Relaxed point defects in Ti7C5V2B6 (Cmmm)

Each is one defect in a periodic cell, named by the atoms that it adds and removes. Nearby atoms may have rearranged, and its site needn't be the most stable one. Unless it was free, the lattice is the bulk crystal's, which may come from another functional.

Cu in place of one Ti atom (B54C45CuTi62V18), relaxed in r2SCAN:
180
Lattice="9.0733 0 0 0 0 -9.36 -22.6832 20.1207 0" pbc="T T T"
C 1.514 0.005 -7.799
C 4.537 0.003 -7.803
C 7.559 0.005 -7.799
Ti -1.5 2.129 -7.816
Ti 1.5 2.129 -7.816
Ti 4.537 2.128 -7.798
C -4.537 4.327 -7.796
C -1.53 4.367 -7.77
C 1.53 4.367 -7.77
V -1.494 6.246 -7.822
V 1.494 6.246 -7.822
V -4.537 6.267 -7.803
Ti -6.05 8.74 -7.798
Ti -3.023 8.74 -7.798
Ti -9.073 8.754 -7.803
Ti -10.588 11.376 -7.799
Ti -7.559 11.376 -7.799
Ti -4.537 11.375 -7.801
V -15.119 13.849 -7.798
V -12.101 13.849 -7.798
V -9.073 13.849 -7.799
C -15.122 15.799 -7.801
C -12.097 15.799 -7.801
C -9.073 15.794 -7.8
Ti -18.147 17.988 -7.8
Ti -15.123 17.985 -7.798
Ti -12.097 17.985 -7.798
C 0 2.183 -6.255
C 3.027 2.167 -6.239
C 6.046 2.167 -6.239
Ti -3.019 4.235 -6.24
Ti 0 4.242 -6.226
Ti 3.019 4.235 -6.24
B -6.047 6.895 -6.239
B -3.026 6.895 -6.239
B 0 6.894 -6.241
B -7.562 7.852 -6.242
B -4.537 7.858 -6.242
B -1.511 7.852 -6.242
B -10.587 9.613 -6.242
B -7.56 9.613 -6.242
B -4.537 9.613 -6.24
B -9.073 10.504 -6.241
B -6.049 10.503 -6.241
B -3.025 10.503 -6.241
B -12.098 12.259 -6.24
B -9.073 12.259 -6.24
B -6.048 12.259 -6.24
B -13.61 13.226 -6.238
B -10.586 13.225 -6.24
B -7.561 13.225 -6.24
Ti -16.634 15.874 -6.24
Ti -13.61 15.873 -6.242
Ti -10.586 15.874 -6.24
C -19.658 17.952 -6.24
C -16.635 17.952 -6.24
C -13.61 17.953 -6.239
Ti -19.661 20.116 -6.242
Ti -16.632 20.116 -6.242
Ti -13.61 20.112 -6.24
C 1.51 0.002 -4.68
C 4.537 0 -4.68
C 7.563 0.002 -4.68
Ti -1.514 2.124 -4.68
Ti 1.514 2.124 -4.68
Ti 4.537 2.115 -4.68
C -4.537 4.336 -4.68
C -1.516 4.321 -4.68
C 1.516 4.321 -4.68
V -4.537 6.264 -4.68
V -1.506 6.276 -4.68
V 1.506 6.276 -4.68
Ti -9.073 8.745 -4.68
Ti -6.048 8.742 -4.68
Ti -3.025 8.742 -4.68
Ti -10.585 11.373 -4.68
Ti -7.562 11.373 -4.68
Ti -4.537 11.371 -4.68
V -15.125 13.848 -4.68
V -12.095 13.848 -4.68
V -9.073 13.849 -4.68
C -15.122 15.794 -4.68
C -12.098 15.794 -4.68
C -9.073 15.795 -4.68
Ti -18.147 17.988 -4.68
Ti -15.122 17.987 -4.68
Ti -12.098 17.987 -4.68
C 0 2.183 -3.105
C 3.027 2.167 -3.121
C 6.046 2.167 -3.121
Ti -3.019 4.235 -3.12
Ti 0 4.242 -3.134
Ti 3.019 4.235 -3.12
B -6.047 6.895 -3.121
B -3.026 6.895 -3.121
B 0 6.894 -3.119
B -7.562 7.852 -3.118
B -4.537 7.858 -3.118
B -1.511 7.852 -3.118
B -10.587 9.613 -3.118
B -7.56 9.613 -3.118
B -4.537 9.613 -3.12
B -9.073 10.504 -3.119
B -6.049 10.503 -3.119
B -3.025 10.503 -3.119
B -12.098 12.259 -3.12
B -9.073 12.259 -3.12
B -6.048 12.259 -3.12
B -13.61 13.226 -3.122
B -10.586 13.225 -3.12
B -7.561 13.225 -3.12
Ti -16.634 15.874 -3.12
Ti -13.61 15.873 -3.118
Ti -10.586 15.874 -3.12
C -19.658 17.952 -3.12
C -16.635 17.952 -3.12
C -13.61 17.953 -3.121
Ti -19.661 20.116 -3.118
Ti -16.632 20.116 -3.118
Ti -13.61 20.112 -3.12
C 1.514 0.005 -1.561
C 4.537 0.003 -1.557
C 7.559 0.005 -1.561
Ti 4.537 2.128 -1.562
C -4.537 4.327 -1.564
C -1.53 4.367 -1.59
C 1.53 4.367 -1.59
V -4.537 6.267 -1.557
Ti -6.05 8.74 -1.562
Ti -3.023 8.74 -1.562
Ti -9.073 8.754 -1.557
Ti -10.588 11.376 -1.561
Ti -7.559 11.376 -1.561
Ti -4.537 11.375 -1.559
V -15.119 13.849 -1.562
V -12.101 13.849 -1.562
V -9.073 13.849 -1.561
C -15.122 15.799 -1.559
C -12.097 15.799 -1.559
C -9.073 15.794 -1.56
Ti -18.147 17.988 -1.56
Ti -15.123 17.985 -1.562
Ti -12.097 17.985 -1.562
Ti -1.5 2.129 -1.544
Ti 1.5 2.129 -1.544
V -1.494 6.246 -1.538
V 1.494 6.246 -1.538
C 0 2.142 0
C 3.01 2.189 0
C 6.064 2.189 0
Cu 0 4.217 0
Ti -3.018 4.254 0
Ti 3.018 4.254 0
B -6.052 6.888 0
B -3.021 6.888 0
B 0 7.01 0
B -7.559 7.875 0
B -4.537 7.859 0
B -1.514 7.875 0
B -10.589 9.626 0
B -7.558 9.626 0
B -4.537 9.611 0
B -9.073 10.508 0
B -6.048 10.506 0
B -3.025 10.506 0
B -12.098 12.262 0
B -9.073 12.263 0
B -6.048 12.262 0
B -13.61 13.228 0
B -10.586 13.227 0
B -7.56 13.227 0
Ti -16.631 15.876 0
Ti -13.61 15.871 0
Ti -10.588 15.876 0
C -19.658 17.954 0
C -16.635 17.954 0
C -13.61 17.96 0
Ti -19.657 20.113 0
Ti -16.636 20.113 0
Ti -13.61 20.107 0

Cu in place of one V atom (B54C45CuTi63V17), relaxed in r2SCAN:
180
Lattice="9.0733 0 0 0 0 -9.36 -22.6832 20.1207 0" pbc="T T T"
Ti -3.026 4.247 -9.358
Ti 0 4.243 -9.359
Ti 3.026 4.247 -9.358
B 0 6.9 -9.357
B -7.563 7.865 -9.357
B -1.511 7.865 -9.357
B -10.583 9.624 -9.356
B -7.563 9.624 -9.356
B -9.073 10.517 -9.355
C -13.61 17.948 -9.358
Ti -16.645 15.879 -9.338
Ti -10.575 15.879 -9.338
C 1.512 -0.002 -7.8
C 7.561 -0.002 -7.8
Ti -1.513 2.132 -7.8
Ti 1.513 2.132 -7.8
Ti 4.537 2.136 -7.8
C -4.537 4.321 -7.8
C -1.51 4.326 -7.8
C 1.51 4.326 -7.8
V -4.537 6.275 -7.8
V -1.514 6.275 -7.8
V 1.514 6.275 -7.8
Ti -6.044 8.746 -7.8
Ti -3.029 8.746 -7.8
Ti -9.073 8.76 -7.8
Ti -10.588 11.399 -7.8
Ti -7.558 11.399 -7.8
Ti -4.537 11.377 -7.8
V -15.073 13.836 -7.8
V -12.147 13.836 -7.8
Cu -9.073 13.835 -7.8
C -15.14 15.784 -7.8
C -12.08 15.784 -7.8
C -9.073 15.83 -7.8
Ti -18.147 17.996 -7.8
Ti -15.115 17.998 -7.8
Ti -12.105 17.998 -7.8
C -18.147 20.113 -7.8
Ti -16.645 15.879 -6.262
Ti -10.575 15.879 -6.262
Ti 0 0.003 -6.238
Ti 3.023 0.006 -6.239
Ti 6.05 0.006 -6.239
C 0 2.169 -6.239
C 3.024 2.168 -6.24
C 6.049 2.168 -6.24
Ti -3.026 4.247 -6.242
Ti 0 4.243 -6.241
Ti 3.026 4.247 -6.242
B -6.049 6.898 -6.241
B -3.024 6.898 -6.241
B 0 6.9 -6.243
B -7.563 7.865 -6.243
B -4.537 7.861 -6.239
B -1.511 7.865 -6.243
B -10.583 9.624 -6.244
B -7.563 9.624 -6.244
B -4.537 9.617 -6.238
B -9.073 10.517 -6.245
B -6.05 10.506 -6.239
B -3.023 10.506 -6.239
B -12.1 12.256 -6.236
B -9.073 12.287 -6.226
B -6.046 12.256 -6.236
B -13.61 13.225 -6.233
B -10.611 13.195 -6.203
B -7.536 13.195 -6.203
Ti -13.61 15.873 -6.236
C -19.661 17.949 -6.239
C -16.632 17.949 -6.239
C -13.61 17.948 -6.242
C 1.512 0 -4.68
C 7.562 0 -4.68
Ti -1.512 2.13 -4.679
Ti 1.512 2.13 -4.679
Ti 4.537 2.133 -4.681
C -4.537 4.325 -4.68
C -1.512 4.328 -4.68
C 1.512 4.328 -4.68
V -4.537 6.273 -4.682
V -1.509 6.271 -4.683
V 1.509 6.271 -4.683
Ti -9.073 8.745 -4.68
Ti -6.051 8.747 -4.682
Ti -3.022 8.747 -4.682
Ti -10.584 11.373 -4.682
Ti -7.563 11.373 -4.682
Ti -4.537 11.371 -4.669
V -15.143 13.852 -4.692
V -12.077 13.852 -4.692
C -15.119 15.795 -4.676
C -12.1 15.795 -4.676
C -9.073 15.778 -4.702
Ti -18.147 17.999 -4.677
Ti -15.125 17.99 -4.683
Ti -12.095 17.99 -4.683
C -18.147 20.118 -4.68
V -9.073 13.842 -4.638
Ti 3.024 0.003 -3.12
Ti 6.05 0.003 -3.12
Ti 9.073 -0.002 -3.12
C 0 2.171 -3.12
C 3.024 2.169 -3.12
C 6.049 2.169 -3.12
Ti -3.026 4.245 -3.12
Ti 0 4.243 -3.12
Ti 3.026 4.245 -3.12
B -6.049 6.892 -3.12
B -3.024 6.892 -3.12
B 0 6.898 -3.12
B -7.56 7.858 -3.12
B -4.537 7.858 -3.12
B -1.514 7.858 -3.12
B -10.588 9.611 -3.12
B -7.558 9.611 -3.12
B -4.537 9.61 -3.12
B -9.073 10.498 -3.12
B -6.047 10.502 -3.12
B -3.026 10.502 -3.12
B -9.073 12.24 -3.12
B -12.103 12.264 -3.12
B -6.044 12.264 -3.12
B -13.61 13.214 -3.12
B -10.587 13.222 -3.12
B -7.559 13.222 -3.12
Ti -16.634 15.872 -3.12
Ti -13.61 15.883 -3.12
Ti -10.586 15.872 -3.12
C -19.655 17.947 -3.12
C -16.638 17.947 -3.12
C -13.61 17.952 -3.12
C 1.512 0 -1.56
C 7.562 0 -1.56
Ti -1.512 2.13 -1.561
Ti 1.512 2.13 -1.561
Ti 4.537 2.133 -1.559
C -4.537 4.325 -1.56
C -1.512 4.328 -1.56
C 1.512 4.328 -1.56
V -4.537 6.273 -1.558
V -1.509 6.271 -1.558
V 1.509 6.271 -1.558
Ti -9.073 8.745 -1.56
Ti -6.051 8.747 -1.558
Ti -3.022 8.747 -1.558
Ti -10.584 11.373 -1.558
Ti -7.563 11.373 -1.558
Ti -4.537 11.371 -1.571
V -9.073 13.842 -1.602
C -15.119 15.795 -1.564
C -12.1 15.795 -1.564
Ti -18.147 17.999 -1.563
Ti -15.125 17.99 -1.558
Ti -12.095 17.99 -1.558
C -18.147 20.118 -1.56
V -15.143 13.852 -1.548
V -12.077 13.852 -1.548
C -9.073 15.778 -1.538
Ti 0 0.003 -0.002
Ti 3.023 0.006 -0.001
Ti 6.05 0.006 -0.001
C 0 2.169 -0.001
C 3.024 2.168 0
C 6.049 2.168 0
B -6.049 6.898 0.001
B -3.024 6.898 0.001
B -4.537 7.861 -0.001
B -4.537 9.617 -0.002
B -6.05 10.506 -0.001
B -3.023 10.506 -0.001
B -12.1 12.256 -0.004
B -9.073 12.287 -0.014
B -6.046 12.256 -0.004
B -13.61 13.225 -0.007
B -10.611 13.195 -0.037
B -7.536 13.195 -0.037
Ti -13.61 15.873 -0.004
C -19.661 17.949 -0.001
C -16.632 17.949 -0.001

Cu in place of one B atom (B53C45CuTi63V18), relaxed in r2SCAN:
180
Lattice="9.0733 0 0 0 0 -9.36 -22.6832 20.1207 0" pbc="T T T"
Ti -1.516 2.11 -7.794
Ti 1.516 2.11 -7.794
Ti 4.537 2.118 -7.798
C -4.537 4.319 -7.799
C -1.519 4.318 -7.798
C 1.519 4.318 -7.798
V -4.537 6.278 -7.783
Ti -9.073 8.768 -7.783
Ti -6.039 8.755 -7.793
Ti -3.034 8.755 -7.793
Ti -10.586 11.38 -7.801
Ti -7.56 11.38 -7.801
Ti -4.537 11.385 -7.798
V -15.12 13.853 -7.802
V -12.1 13.853 -7.802
V -9.073 13.851 -7.803
C -15.124 15.797 -7.799
C -12.096 15.797 -7.799
C -9.073 15.795 -7.799
Ti -18.147 17.989 -7.8
Ti -15.121 17.985 -7.8
Ti -12.099 17.985 -7.8
C -21.171 20.115 -7.8
C -18.147 20.114 -7.8
C -15.122 20.115 -7.8
V -1.623 6.254 -7.733
V 1.623 6.254 -7.733
B 0 6.897 -6.253
C 0 2.164 -6.24
C 3.025 2.16 -6.238
C 6.048 2.16 -6.238
Ti -3.03 4.229 -6.233
Ti 0 4.241 -6.243
Ti 3.03 4.229 -6.233
B -6.031 6.916 -6.209
B -3.043 6.916 -6.209
B -7.559 7.873 -6.233
B -4.537 7.878 -6.225
B -1.515 7.873 -6.233
B -10.588 9.625 -6.237
B -7.559 9.625 -6.237
B -4.537 9.631 -6.235
B -9.073 10.516 -6.238
B -6.048 10.52 -6.237
B -3.025 10.52 -6.237
B -12.098 12.27 -6.241
B -9.073 12.269 -6.239
B -6.049 12.27 -6.241
B -13.61 13.237 -6.24
B -10.585 13.234 -6.241
B -7.561 13.234 -6.241
Ti -16.635 15.879 -6.241
Ti -13.61 15.875 -6.242
Ti -10.585 15.879 -6.241
C -19.659 17.948 -6.24
C -16.634 17.948 -6.24
C -13.61 17.948 -6.24
Ti -19.659 20.113 -6.239
Ti -16.634 20.113 -6.239
Ti -13.61 20.112 -6.239
Ti -1.51 2.123 -4.68
Ti 1.51 2.123 -4.68
Ti 4.537 2.116 -4.68
C -4.537 4.322 -4.68
C -1.511 4.323 -4.68
C 1.511 4.323 -4.68
V -4.537 6.277 -4.68
V -1.506 6.274 -4.68
V 1.506 6.274 -4.68
Ti -9.073 8.75 -4.68
Ti -6.047 8.769 -4.68
Ti -3.026 8.769 -4.68
Ti -10.586 11.386 -4.68
Ti -7.56 11.386 -4.68
Ti -4.537 11.39 -4.68
V -15.123 13.856 -4.68
V -12.096 13.856 -4.68
V -9.073 13.854 -4.68
C -15.122 15.795 -4.68
C -12.097 15.795 -4.68
C -9.073 15.795 -4.68
Ti -18.147 17.99 -4.68
Ti -15.122 17.989 -4.68
Ti -12.098 17.989 -4.68
C -21.172 20.115 -4.68
C -18.147 20.114 -4.68
C -15.121 20.115 -4.68
B -6.031 6.916 -3.151
B -3.043 6.916 -3.151
C 0 2.164 -3.12
C 3.025 2.16 -3.122
C 6.048 2.16 -3.122
Ti -3.03 4.229 -3.127
Ti 0 4.241 -3.117
Ti 3.03 4.229 -3.127
B 0 6.897 -3.107
B -7.559 7.873 -3.127
B -4.537 7.878 -3.135
B -1.515 7.873 -3.127
B -10.588 9.625 -3.123
B -7.559 9.625 -3.123
B -4.537 9.631 -3.125
B -9.073 10.516 -3.122
B -6.048 10.52 -3.123
B -3.025 10.52 -3.123
B -12.098 12.27 -3.119
B -9.073 12.269 -3.121
B -6.049 12.27 -3.119
B -13.61 13.237 -3.12
B -10.585 13.234 -3.119
B -7.561 13.234 -3.119
Ti -16.635 15.879 -3.119
Ti -13.61 15.875 -3.118
Ti -10.585 15.879 -3.119
C -19.659 17.948 -3.12
C -16.634 17.948 -3.12
C -13.61 17.948 -3.12
Ti -19.659 20.113 -3.121
Ti -16.634 20.113 -3.121
Ti -13.61 20.112 -3.121
Ti -1.516 2.11 -1.566
Ti 1.516 2.11 -1.566
Ti 4.537 2.118 -1.563
C -4.537 4.319 -1.561
C -1.519 4.318 -1.562
C 1.519 4.318 -1.562
V -4.537 6.278 -1.578
V -1.623 6.254 -1.627
V 1.623 6.254 -1.627
Ti -9.073 8.768 -1.577
Ti -6.039 8.755 -1.567
Ti -3.034 8.755 -1.567
Ti -10.586 11.38 -1.559
Ti -7.56 11.38 -1.559
Ti -4.537 11.385 -1.562
V -15.12 13.853 -1.558
V -12.1 13.853 -1.558
V -9.073 13.851 -1.557
C -15.124 15.797 -1.561
C -12.096 15.797 -1.561
C -9.073 15.795 -1.561
Ti -18.147 17.989 -1.56
Ti -15.121 17.985 -1.56
Ti -12.099 17.985 -1.56
C -21.171 20.115 -1.56
C -18.147 20.114 -1.56
C -15.122 20.115 -1.56
C 0 2.15 0
C 3.026 2.16 0
C 6.047 2.16 0
Ti -3.036 4.223 0
Ti 0 4.186 0
Ti 3.036 4.223 0
Cu 0 6.75 0
B -6.019 6.905 0
B -3.054 6.905 0
B -7.463 7.889 0
B -4.537 7.865 0
B -1.61 7.889 0
B -10.596 9.621 0
B -7.551 9.621 0
B -4.537 9.625 0
B -9.073 10.499 0
B -6.045 10.518 0
B -3.029 10.518 0
B -12.098 12.267 0
B -9.073 12.261 0
B -6.048 12.267 0
B -13.61 13.236 0
B -10.586 13.227 0
B -7.561 13.227 0
Ti -16.634 15.877 0
Ti -13.61 15.869 0
Ti -10.586 15.877 0
C -19.659 17.948 0
C -16.635 17.948 0
C -13.61 17.948 0
Ti -19.658 20.111 0
Ti -16.635 20.111 0
Ti -13.61 20.1 0

Cu in place of one C atom (B54C44CuTi63V18), relaxed in r2SCAN:
180
Lattice="9.0733 0 0 0 0 -9.36 -22.6832 20.1207 0" pbc="T T T"
Ti 4.537 2.119 -7.802
C -4.537 4.338 -7.804
C -1.521 4.312 -7.79
C 1.521 4.312 -7.79
V -4.537 6.271 -7.804
V -1.505 6.291 -7.808
V 1.505 6.291 -7.808
Ti -9.073 8.753 -7.796
Ti -6.046 8.755 -7.799
Ti -3.027 8.755 -7.799
Ti -10.585 11.377 -7.799
Ti -7.561 11.377 -7.799
Ti -4.537 11.378 -7.798
V -15.117 13.842 -7.803
V -12.103 13.842 -7.803
V -9.073 13.848 -7.801
C -15.128 15.795 -7.795
C -12.092 15.795 -7.795
C -9.073 15.786 -7.799
Ti -18.147 17.985 -7.807
Ti -15.126 17.951 -7.795
Ti -12.093 17.951 -7.795
C -21.175 20.119 -7.799
C -18.147 20.108 -7.798
C -15.118 20.119 -7.799
Ti -1.631 2.122 -7.647
Ti 1.631 2.122 -7.647
Ti 0 4.241 -6.257
C 0 2.161 -6.224
C 3.041 2.162 -6.224
C 6.033 2.162 -6.224
Ti -3.024 4.275 -6.24
Ti 3.024 4.275 -6.24
B -6.046 6.899 -6.237
B -3.027 6.899 -6.237
B 0 6.907 -6.239
B -7.56 7.868 -6.24
B -4.537 7.863 -6.242
B -1.513 7.868 -6.24
B -10.586 9.62 -6.238
B -7.561 9.62 -6.238
B -4.537 9.617 -6.238
B -9.073 10.51 -6.238
B -6.048 10.509 -6.238
B -3.025 10.509 -6.238
B -12.097 12.261 -6.24
B -9.073 12.261 -6.24
B -6.049 12.261 -6.24
B -13.61 13.227 -6.239
B -10.585 13.224 -6.239
B -7.561 13.224 -6.239
Ti -16.631 15.871 -6.245
Ti -13.61 15.861 -6.243
Ti -10.589 15.871 -6.245
C -19.657 17.941 -6.238
C -16.636 17.941 -6.238
C -13.61 17.936 -6.236
Ti -19.65 20.088 -6.228
Ti -16.643 20.088 -6.228
Ti -13.61 20.105 -6.247
Ti -1.512 2.123 -4.68
Ti 1.512 2.123 -4.68
Ti 4.537 2.139 -4.68
C -4.537 4.337 -4.68
C -1.512 4.34 -4.68
C 1.512 4.34 -4.68
V -4.537 6.275 -4.68
V -1.508 6.273 -4.68
V 1.508 6.273 -4.68
Ti -6.051 8.748 -4.68
Ti -3.022 8.748 -4.68
Ti -9.073 8.758 -4.68
Ti -10.587 11.378 -4.68
Ti -7.56 11.378 -4.68
Ti -4.537 11.375 -4.68
V -15.121 13.848 -4.68
V -12.099 13.848 -4.68
V -9.073 13.853 -4.68
C -15.124 15.784 -4.68
C -12.096 15.784 -4.68
C -9.073 15.784 -4.68
Ti -18.147 17.977 -4.68
Ti -15.117 17.981 -4.68
Ti -12.103 17.981 -4.68
C -21.167 20.104 -4.68
C -18.147 20.109 -4.68
C -15.126 20.104 -4.68
C 0 2.161 -3.136
C 3.041 2.162 -3.136
C 6.033 2.162 -3.136
Ti 0 4.241 -3.103
Ti -3.024 4.275 -3.12
Ti 3.024 4.275 -3.12
B -6.046 6.899 -3.123
B -3.027 6.899 -3.123
B 0 6.907 -3.121
B -7.56 7.868 -3.12
B -4.537 7.863 -3.118
B -1.513 7.868 -3.12
B -10.586 9.62 -3.123
B -7.561 9.62 -3.123
B -4.537 9.617 -3.122
B -9.073 10.51 -3.122
B -6.048 10.509 -3.122
B -3.025 10.509 -3.122
B -12.097 12.261 -3.12
B -9.073 12.261 -3.12
B -6.049 12.261 -3.12
B -13.61 13.227 -3.121
B -10.585 13.224 -3.121
B -7.561 13.224 -3.121
Ti -16.631 15.871 -3.115
Ti -13.61 15.861 -3.117
Ti -10.589 15.871 -3.115
C -19.657 17.941 -3.122
C -16.636 17.941 -3.122
C -13.61 17.936 -3.124
Ti -19.65 20.088 -3.132
Ti -16.643 20.088 -3.132
Ti -13.61 20.105 -3.113
Ti -1.631 2.122 -1.713
Ti 1.631 2.122 -1.713
Ti 4.537 2.119 -1.558
C -4.537 4.338 -1.556
C -1.521 4.312 -1.57
C 1.521 4.312 -1.57
V -4.537 6.271 -1.556
V -1.505 6.291 -1.552
V 1.505 6.291 -1.552
Ti -9.073 8.753 -1.564
Ti -6.046 8.755 -1.561
Ti -3.027 8.755 -1.561
Ti -10.585 11.377 -1.561
Ti -7.561 11.377 -1.561
Ti -4.537 11.378 -1.562
V -15.117 13.842 -1.557
V -12.103 13.842 -1.557
V -9.073 13.848 -1.559
C -15.128 15.795 -1.565
C -12.092 15.795 -1.565
C -9.073 15.786 -1.561
Ti -18.147 17.985 -1.553
Ti -15.126 17.951 -1.565
Ti -12.093 17.951 -1.565
C -21.175 20.119 -1.561
C -18.147 20.108 -1.562
C -15.118 20.119 -1.561
C 3.017 2.158 0
C 6.056 2.158 0
Cu 0 2.31 0
Ti -3.002 4.221 0
Ti 3.002 4.221 0
Ti 0 4.626 0
B -6.047 6.915 0
B -3.026 6.915 0
B 0 6.937 0
B -7.552 7.882 0
B -4.537 7.87 0
B -1.521 7.882 0
B -10.587 9.626 0
B -7.56 9.626 0
B -4.537 9.622 0
B -9.073 10.511 0
B -6.048 10.512 0
B -3.025 10.512 0
B -12.096 12.261 0
B -9.073 12.262 0
B -6.051 12.261 0
B -13.61 13.238 0
B -10.585 13.225 0
B -7.561 13.225 0
Ti -13.61 15.807 0
Ti -16.633 15.864 0
Ti -10.587 15.864 0
C -19.657 17.939 0
C -16.636 17.939 0
C -13.61 17.941 0
Ti -13.61 19.949 0
Ti -19.671 20.115 0
Ti -16.622 20.115 0
